Computed properties of Li2PbSbBi (P4mm)

This crystal was modelled from Cu2PbPAs (P4mm; itself a randomly generated crystal) by replacing Cu by Li, then replacing As by Bi, then replacing P by Sb.

Quantum ESPRESSO relaxed the cell in PBEsol, with PseudoDojo 0.4.1 norm-conserving PBEsol pseudopotentials, cutoffs of 80 Ry for the orbitals and 320 Ry for the density, and Gaussian smearing of 0.1 eV. A copy was also relaxed with the machine-learned potential PET-OMAD-S and vdW-DF-cx (VASP).

Computing times, on virtual CPUs of a shared server
Method | k-points | One run
PBEsol (Quantum ESPRESSO) | 10×10×4 | 81 s on 6 CPUs
vdW-DF-cx (VASP) | 10×10×4 | not given
MS2 (VASP) | 10×10×4 | not given
PET-OMAD-S | n/a | under 1 s on 1 CPU
One run is the wall time to compute the 5-atom cell from scratch, at fixed geometry with those k-points, plus any analysis of its bands, orbitals and charges, which differs between methods.

A machine-learned potential finds that this structure, once disturbed, distorts and gains at least 64 meV per atom. The density of states is a broadened average over interpolated bands, and can be 20% or more from the value at the Fermi level itself.

The crystal is tetragonal (P4mm). Its primitive cell in POSCAR format:
Li2PbSbBi
1.0
4.0749 0 0
0 4.0749 0
0 0 8.3623
Sb Li Bi Pb
1 2 1 1
Direct
0 0 0.8234
0.5 0 0.5875
0 0.5 0.5875
0.5 0.5 0.3388
0.5 0.5 0.9631

At 0 K, PET-OMAD-S finds almost no stiffness against one strain.

Property | PBEsol | PET-OMAD-S | vdW-DF-cx
Formation energy (eV/atom) | −0.107 | −0.109 | −0.086
Volume per atom (Å³) | 27.77 | 27.60 | 28.37
Density of states at E_F (states/eV per atom) | 0.43 | n/a | 0.44

It has no band gap in PBEsol, and the states at the Fermi level are mainly Bi p and Sb p.